Relaxed surfaces of IrW3B3 (Cmcm)

Miller indices refer to the conventional cell with roughly a = 3.2 Å, b = 8.5 Å, c = 11.1 Å. A slab's termination, or an adsorbate's site, needn't be the most stable one. Unless it was free, the lattice is the bulk crystal's, which may come from another functional.

A (130) slab (30 B, 10 Ir and 30 W atoms), relaxed in r2SCAN:
70
Lattice="6.4702 0 0 0 11.154 0 0 0 24.2842" pbc="T T F"
B 3.339 1.104 7.401
B 3.831 2.788 7.385
B 3.339 4.473 7.401
W 5.53 1.365 7.676
W 5.53 4.212 7.676
B 6.238 6.745 7.7
B 5.646 8.365 7.687
B 6.238 9.986 7.7
Ir 1.527 5.588 7.932
Ir 1.527 11.143 7.932
W 1.659 2.788 8.008
W 3.973 6.808 8.203
W 1.513 8.365 8.151
W 3.973 9.923 8.203
B 1.088 1.248 9.57
B 1.088 4.329 9.57
W 3.405 1.321 9.709
W 3.405 4.256 9.709
B 3.385 8.365 9.753
Ir 5.857 5.605 9.856
Ir 5.857 11.126 9.856
W 5.75 2.788 9.977
W 5.785 8.365 10.036
B 1.701 2.788 10.296
W 1.739 6.835 10.352
W 1.739 9.896 10.352
B 4.09 6.805 10.456
B 4.09 9.926 10.456
B 5.129 1.182 11.569
B 5.129 4.395 11.569
W 0.956 1.272 11.859
W 0.956 4.305 11.859
B 1.004 8.365 11.896
Ir 3.393 0 12.142
Ir 3.393 5.577 12.142
W 3.409 8.365 12.115
W 3.376 2.788 12.169
B 5.781 2.788 12.388
W 5.83 6.849 12.425
W 5.83 9.882 12.425
B 1.657 6.759 12.715
B 1.657 9.972 12.715
B 2.695 1.228 13.829
B 2.695 4.349 13.829
W 5.047 1.258 13.932
W 5.047 4.319 13.932
B 5.084 8.365 13.988
W 1.001 2.788 14.248
W 1.036 8.365 14.307
Ir 0.929 0.028 14.428
Ir 0.929 5.549 14.428
B 3.401 2.788 14.531
W 3.381 6.898 14.575
W 3.381 9.833 14.575
B 5.697 6.825 14.714
B 5.697 9.906 14.714
W 2.813 1.231 16.081
W 5.272 2.788 16.133
W 2.813 4.346 16.081
W 5.126 8.365 16.276
Ir 5.259 0.011 16.352
Ir 5.259 5.566 16.352
B 0.548 1.168 16.584
B 1.139 2.788 16.597
B 0.548 4.409 16.584
W 1.255 6.942 16.608
W 1.255 9.789 16.608
B 3.446 6.681 16.883
B 2.954 8.365 16.9
B 3.446 10.05 16.883

A (114) slab (36 B, 12 Ir and 36 W atoms), relaxed in r2SCAN:
84
Lattice="4.6121 0 0 -0.1475 16.4076 0 0 0 26.1624" pbc="T T F"
B 1.13 0.204 7.365
B 4.568 1.516 7.58
B 4.516 5.769 7.748
B 1.215 9.93 7.7
W 1.056 14.354 7.714
W 2.122 2.182 7.877
B 3.362 13.672 7.942
B 3.441 7.148 7.974
W 3.292 15.999 8.023
Ir 4.522 3.63 8.056
W 1.11 7.723 8.112
Ir 2.084 11.815 8.11
W 2.2 5.23 8.374
W 3.427 9.353 8.503
W 4.487 12.301 9.458
B 4.424 14.586 9.499
W 1.202 0.176 9.705
B 3.296 3.774 9.772
Ir 3.608 1.656 9.9
Ir 1.162 9.918 9.913
B 4.471 8.049 9.956
W -0.022 5.656 10.079
W 2.165 13.932 10.06
B 2.401 11.618 10.15
B 3.509 15.89 10.283
W 1.204 3.089 10.421
W 2.3 7.378 10.449
B 2.35 5.079 10.632
W 3.458 10.03 11.484
B 3.363 12.345 11.482
B 2.276 1.533 11.718
W -0.098 14.315 11.75
B 3.269 5.857 11.987
Ir 0.011 7.569 12.048
W 1.089 11.694 12.048
Ir 2.221 15.812 12.032
W 3.513 3.477 12.086
B 1.284 9.347 12.057
W 0.074 0.898 12.408
B 2.405 13.645 12.397
W 1.182 5.12 12.609
B 1.279 2.828 12.716
B 2.217 10.131 13.446
W 2.314 7.839 13.553
W 3.422 12.06 13.754
B 0.943 15.721 13.765
W 2.407 1.265 14.114
B 2.212 3.611 14.106
Ir 3.485 5.39 14.114
W -0.017 9.481 14.077
Ir 1.128 13.555 14.13
B 0.227 7.102 14.175
B 1.22 11.426 14.444
W 3.447 15.052 14.412
B 0.133 0.614 14.681
W 0.038 2.928 14.679
B 1.146 7.88 15.53
W 1.196 5.58 15.713
W 2.292 9.87 15.742
B 4.452 13.477 15.88
B 1.095 1.341 16.012
W 3.518 7.303 16.083
W 1.183 15.435 16.102
Ir 2.334 3.04 16.249
B 3.637 4.91 16.206
Ir 4.5 11.303 16.262
B 0.2 9.185 16.39
W 2.294 12.783 16.457
W 3.621 0.658 16.704
B 3.537 14.781 16.663
W 0.069 3.606 17.659
W 1.296 7.729 17.788
Ir 1.412 1.144 18.052
W 2.386 5.236 18.05
Ir 3.586 9.329 18.107
W 0.057 13.367 18.139
B 0.055 5.811 18.189
B -0.014 15.694 18.221
W 1.374 10.776 18.286
B 3.593 7.19 18.414
W 2.293 15.013 18.449
B 2.281 3.029 18.463
B 3.54 11.442 18.582
B 2.366 12.755 18.798

A (131) slab (30 B, 10 Ir and 30 W atoms), relaxed in r2SCAN with the first 25 atoms held:
70
Lattice="6.4702 0 0 2.3869 11.3583 0 0 0 24.9995" pbc="T T F"
W 6.522 9.226 10.594
B 2.361 9.231 10.768
B 3.419 3.532 10.871
W 5.728 3.463 11.03
W 1.693 1.929 11.051
B 4.088 1.879 11.312
Ir 1.696 4.667 11.582
B 5.775 7.455 11.851
W 4.135 5.871 12.133
W 1.7 7.405 12.112
B 6.444 5.802 12.292
B 1.032 0.103 12.396
W 3.341 0.108 12.569
Ir 8.167 10.144 12.635
W 4.135 8.821 12.7
B 6.444 8.826 12.873
B 1.032 3.127 12.977
W 3.341 3.058 13.136
W 5.776 1.525 13.157
B 1.701 1.474 13.418
Ir 5.78 4.262 13.688
B 3.388 7.05 13.957
W 1.748 5.467 14.239
W 5.783 7 14.218
B 4.057 5.397 14.398
Ir 6.428 5.619 7.556
B 3.971 8.308 7.766
B 4.596 6.742 7.866
W 2.242 6.729 8.03
B 4.569 9.892 8.036
B 5.837 0.682 8.179
W 6.301 8.272 8.196
Ir 6.388 10.959 8.439
W 1.557 0.891 8.534
B 6.346 2.282 8.607
W 2.333 9.691 8.564
B 5.831 3.895 8.684
W 1.604 3.748 9.023
W 4.067 2.297 9.077
Ir 4.079 5.042 9.163
B 1.693 7.857 9.807
W 6.486 6.229 10.034
W 4.082 7.799 10.086
B 2.41 6.177 10.189
B 3.454 0.47 10.304
W 5.775 0.537 10.488
Ir 4.13 10.522 10.484
B 7.469 10.988 14.489
W 3.341 11.028 14.635
W 8.15 8.391 14.783
Ir 5.701 9.736 14.799
B 4.003 8.428 14.975
W 3.41 1.119 15.131
B 5.115 2.743 15.081
B 5.783 1.028 15.422
W 1.011 2.743 15.406
Ir 3.393 3.883 16.075
W 5.876 5.14 16.211
W 3.339 6.602 16.194
B 1.593 4.936 16.491
W 5.896 7.98 16.741
W 7.489 10.552 16.702
B 7.564 6.529 16.799
Ir 3.44 9.305 16.828
W 1.078 0.654 17.045
B 2.74 2.149 17.115
B 8.091 8.155 17.087
W 5.106 2.062 17.175
B 5.256 10.36 17.21
B 3.405 0.616 17.462

A (010) slab (18 B, 6 Ir and 18 W atoms), relaxed in r2SCAN with the first 14 atoms held:
42
Lattice="3.2087 0 0 0 11.154 0 0 0 26.7111" pbc="T T F"
B 1.604 1.248 11.694
B 1.604 4.329 11.694
Ir 0 0 12.486
W 0 2.788 12.491
Ir 0 5.577 12.486
W 0 8.365 12.48
B 1.604 6.825 13.277
B 1.604 9.906 13.277
W 1.604 1.287 14.349
W 1.604 4.29 14.349
B 1.604 8.365 14.279
W 0 6.864 14.946
W 0 9.867 14.946
B 0 2.788 15.017
B 0 1.292 7.662
B 0 4.285 7.662
Ir 1.604 0.025 8.075
Ir 1.604 5.552 8.075
W 1.604 2.788 8.226
W 1.604 8.365 8.411
B 0 6.849 8.904
B 0 9.882 8.904
W 0 1.234 10.021
W 0 4.343 10.021
B 0 8.365 10.028
W 1.604 6.794 10.597
W 1.604 9.937 10.597
B 1.604 2.788 10.651
B 0 1.225 16.039
B 0 4.352 16.039
Ir 1.604 0.026 16.845
W 1.604 2.788 16.752
Ir 1.604 5.551 16.845
W 1.604 8.365 16.779
B 0 6.938 17.624
B 0 9.793 17.624
W 0 1.286 18.692
W 0 4.291 18.692
B 1.604 2.788 19.078
W 1.604 6.868 19.211
W 1.604 9.863 19.211
B 0 8.365 19.549

A (131) slab (60 B, 20 Ir and 60 W atoms), relaxed in r2SCAN:
140
Lattice="11.6064 0 0 -2.6612 12.6637 0 0 0 25.2692" pbc="T T F"
Ir 5.519 1.174 7.55
B 7.688 4.106 7.766
B 6.281 10.441 7.799
B 6.27 3.183 7.85
W 5.932 5.472 8.031
B 7.971 10.213 8.021
B 9.354 3.897 8.061
B 4.943 9.456 8.143
W 4.406 11.827 8.066
B 0.554 0.768 8.195
W 8.094 1.82 8.236
B -0.715 7.13 8.195
W 6.746 8.143 8.219
Ir 10.723 2.34 8.503
W -0.065 5.018 8.528
B 0.991 6.953 8.496
Ir 9.386 8.674 8.491
W -1.429 11.333 8.529
B 2.228 0.601 8.586
B 3.705 1.421 8.644
W 8.669 6.031 8.569
W 7.336 12.37 8.572
B 2.465 7.748 8.776
W 1.339 11.862 9.017
W 1.782 2.802 9.087
Ir 4.468 3.377 9.121
W 2.711 5.565 9.055
W 0.477 9.136 9.102
Ir 3.132 9.718 9.194
B 6.737 6.287 9.833
B 5.426 12.64 9.83
W 4.726 7.608 9.851
W 6.115 1.263 10.036
W 7.132 3.923 10.091
B 5.199 5.277 10.124
W 5.813 10.303 10.13
B 3.906 11.611 10.209
B -0.084 3.032 10.342
B -1.421 9.368 10.33
Ir 9.854 4.397 10.423
Ir 8.52 10.721 10.421
W 0.423 0.772 10.52
W -0.92 7.1 10.496
W 9.06 1.85 10.671
W 7.721 8.175 10.652
B 2.925 3.695 10.846
B 8.231 5.858 10.782
B 6.934 12.224 10.783
B 1.563 10.03 10.883
W 3.275 1.425 10.995
W 0.929 5.078 11.043
W 1.92 7.752 11.031
W -0.412 11.429 11.076
B 1.401 2.722 11.36
B 0.042 9.055 11.356
Ir 3.611 5.643 11.578
Ir 2.268 11.972 11.569
B 5.776 8.536 11.814
B 7.148 2.213 11.88
W 5.208 3.478 12.051
W 6.235 6.204 12.093
W 3.887 9.83 12.076
W 4.931 12.522 12.118
B 4.302 7.578 12.227
B 5.654 1.215 12.317
B -1.044 5.323 12.291
B -2.377 11.655 12.299
Ir 10.279 0.424 12.649
W -0.539 3.076 12.584
Ir 8.942 6.76 12.62
W -1.892 9.413 12.577
W 8.153 4.108 12.686
W 6.846 10.434 12.692
B 8.659 1.861 12.978
B 1.96 5.968 12.952
B 7.33 8.193 12.97
B 0.651 12.27 13.042
W 1.379 0.98 13.176
W 2.407 3.705 13.218
W 0.023 7.326 13.151
W 1.067 10.017 13.193
B 0.467 4.971 13.389
B -0.823 11.311 13.455
Ir 4.003 1.541 13.692
Ir 2.685 7.876 13.7
B 6.213 4.462 13.909
B 4.912 10.793 13.913
W 6.686 2.106 14.226
W 5.365 8.418 14.193
W 3.033 12.096 14.238
W 4.34 5.759 14.274
B 4.689 3.489 14.424
B 3.391 9.817 14.386
B 10.989 1.325 14.488
B 9.626 7.624 14.487
W 10.161 5.334 14.598
W 8.839 11.673 14.617
W 7.192 6.412 14.749
W 8.534 0.084 14.773
Ir 9.367 2.786 14.846
Ir 8.04 9.127 14.848
B 7.699 4.152 14.927
B 6.374 10.479 14.939
B 2.416 1.907 15.145
B 1.048 8.236 15.06
W -0.86 9.545 15.139
W 0.483 3.261 15.178
W 1.499 5.92 15.233
B 0.878 0.897 15.436
B -0.472 7.208 15.439
W 0.227 12.239 15.418
Ir 3.147 3.807 16.148
Ir 1.821 10.129 16.075
W 4.904 1.618 16.214
W 5.833 4.382 16.182
W 4.477 10.712 16.167
W 3.614 7.985 16.252
B 2.488 12.1 16.493
B 3.91 5.763 16.625
W 10.552 1.153 16.7
W 7.68 2.165 16.741
B 5.386 6.583 16.683
W 9.224 7.478 16.697
W 6.382 8.514 16.74
B 6.623 0.231 16.773
Ir 8.498 4.844 16.766
Ir 7.174 11.173 16.778
W -0.48 5.364 17.034
B 8.33 0.054 17.074
B 7.06 6.416 17.074
B 0.01 10.391 17.127
W -1.793 11.704 17.051
W 1.682 1.712 17.238
B 9.866 3.286 17.208
W 0.547 8.021 17.203
B 8.589 9.635 17.248
B 1.345 4.001 17.419
B -0.073 3.078 17.503
B -1.327 9.407 17.47
Ir 2.096 6.01 17.719
